Relaxed surfaces of SbVO5 (C2/c)

Miller indices refer to the conventional cell with roughly a = 7.0 Å, b = 8.4 Å, c = 7.2 Å, beta = 115.0°. A slab's termination, or an adsorbate's site, needn't be the most stable one. Unless it was free, the lattice is the bulk crystal's, which may come from another functional.

A (100) slab (40 O, 8 Sb and 8 V atoms), relaxed in r2SCAN:
56
Lattice="7.2064 0 0 0 8.6292 0 0 0 26.909" pbc="T T F"
O 1.51 0.439 7.291
O 5.114 8.19 7.291
O 3.014 2.632 7.92
O 6.617 5.997 7.92
V 1.808 1.445 8.46
O 5.298 3.665 8.52
O 1.695 4.965 8.52
V 5.411 7.184 8.46
O 0.396 2.492 8.739
O 4 6.137 8.739
Sb 3.49 4.292 8.796
Sb 7.093 4.338 8.796
O 2.334 0.599 9.916
O 5.937 8.031 9.916
O 3.315 3.936 10.684
O 6.918 4.693 10.684
O 5.126 1.851 11.278
O 1.523 6.778 11.278
Sb 2.126 0.016 11.752
O 0.319 0.689 11.819
O 3.922 7.94 11.819
Sb 5.729 8.614 11.752
V 3.939 2.872 11.926
V 0.336 5.757 11.926
O 2.719 1.823 12.438
O 6.322 6.806 12.438
O 4.57 3.77 13.226
O 0.967 4.859 13.226
O 5.523 0.544 13.683
O 1.92 8.085 13.683
O 0.168 2.492 14.471
O 3.771 6.137 14.471
V 6.153 1.443 14.983
V 2.55 7.187 14.983
O 2.567 3.626 15.09
O 6.171 5.004 15.09
Sb 0.76 4.299 15.157
Sb 4.363 4.33 15.157
O 4.967 2.463 15.631
O 1.363 6.166 15.631
O 6.778 0.378 16.225
O 3.175 8.251 16.225
O 0.553 3.716 16.993
O 4.156 4.913 16.993
Sb 6.603 0.023 18.113
Sb 3 8.606 18.113
O 2.49 1.823 18.17
O 6.093 6.806 18.17
O 4.795 0.65 18.389
V 1.079 2.87 18.449
V 4.682 5.759 18.449
O 1.191 7.979 18.389
O 7.079 1.683 18.989
O 3.475 6.947 18.989
O 1.376 3.875 19.618
O 4.979 4.754 19.618

A (110) slab (20 O, 4 Sb and 4 V atoms), relaxed in r2SCAN with the first 16 atoms held:
28
Lattice="5.586 0 0 -1.8576 6.9628 0 0 0 26.4939" pbc="T T F"
Sb 3.333 0.889 10.655
Sb 2.404 4.371 10.655
O 2.349 2.491 11.058
O -0.099 6.85 11.378
O 3.911 4.592 11.934
O 1.11 4.608 12.162
V -0.307 5.512 12.402
O 4.158 0.928 12.464
O -0.43 6.034 14.03
V 4.036 1.451 14.091
O 2.619 2.355 14.331
O -0.183 2.371 14.56
O 3.827 0.113 15.116
O 1.379 4.471 15.436
Sb 1.325 2.592 15.839
Sb 0.396 6.074 15.839
O -0.355 3.232 7.23
V -0.573 3.331 8.782
O 3.564 4.256 9.108
O 4.547 1.713 9.447
O 0.803 4.055 9.568
O 2.353 6.253 10.194
O 1.376 0.71 16.3
O 2.925 2.907 16.925
O -0.818 5.249 17.047
O 0.164 2.707 17.386
V 4.302 3.632 17.712
O 4.083 3.731 19.264

A (11-1) slab (60 O, 12 Sb and 12 V atoms), relaxed in r2SCAN with the first 34 atoms held:
84
Lattice="7.796 0 0 -3.7967 10.5072 0 0 0 29.33" pbc="T T F"
O 6.796 2.137 12.203
O 4.898 7.39 12.203
O 1.51 3.211 12.608
O -0.721 4.956 12.576
O -0.388 8.465 12.608
O -2.619 10.21 12.576
O 5.076 0.197 12.919
O 3.177 5.451 12.919
O 4.286 2.89 13.069
O 2.388 8.144 13.069
V 2.898 3.843 13.389
V 1 9.096 13.389
Sb 5.796 1.833 13.817
Sb 3.898 7.087 13.817
V -1 5.077 14.246
V -2.898 10.331 14.246
O 7.307 0.776 14.566
O 5.408 6.03 14.566
O 6.517 3.47 14.716
O 4.619 8.723 14.716
O 2.286 0.456 15.027
O 0.388 5.709 15.027
O 2.619 3.964 15.059
O 0.721 9.217 15.059
O 4.797 1.53 15.432
O 2.898 6.784 15.432
Sb 3.797 0.123 16.279
Sb 1.898 5.377 16.279
O 0.899 3.97 17.127
O -1 9.224 17.127
O 3.076 1.536 17.499
O 3.409 5.044 17.531
O 1.178 6.79 17.499
O 1.51 10.298 17.531
O -0.129 1.548 7.606
O 3.661 5.207 7.57
O -1.813 6.776 7.571
O 4.513 4.193 7.736
O 3.241 8.564 7.697
O -0.309 9.043 7.805
O 1.445 3.707 8.005
O 2.566 1.035 8.133
O 0.843 6.374 8.063
V 1.127 2.033 8.436
V -0.591 7.365 8.369
Sb 2.08 5.248 9.018
Sb 0.088 10.463 9.037
O 4.924 1.635 9.184
V 4.869 3.353 9.297
V 3.07 8.52 9.255
O 1.659 9.526 9.693
O 2.908 6.832 9.786
O 3.482 3.967 9.99
O -3.282 9.2 10.018
O 0.718 2.164 10.141
O 6.253 3.951 10.101
O -0.998 7.548 10.074
O 0.969 5.013 10.568
O -0.846 10.319 10.675
Sb 0.004 3.525 11.302
Sb -1.892 8.784 11.286
O 6.864 2.076 17.913
O -1.604 4.813 18.049
O 4.942 7.339 17.956
O -3.513 10.063 18.082
V 6.645 0.45 18.34
V 4.755 5.69 18.331
Sb -0.098 3.7 18.729
Sb -1.992 8.965 18.735
V 2.777 1.67 19.151
V 0.865 6.919 19.15
O 1.358 2.561 19.48
O -0.556 7.802 19.486
O 2.586 0.056 19.67
O 0.68 5.305 19.661
O 6.296 0.495 20.043
O 4.125 2.371 19.991
O 2.21 7.654 19.999
O 4.421 5.71 20.063
O -1.055 3.391 20.4
O -2.925 8.69 20.455
Sb 3.783 7.26 21.062
Sb 5.668 2.012 21.165
O 3.53 7.012 22.825
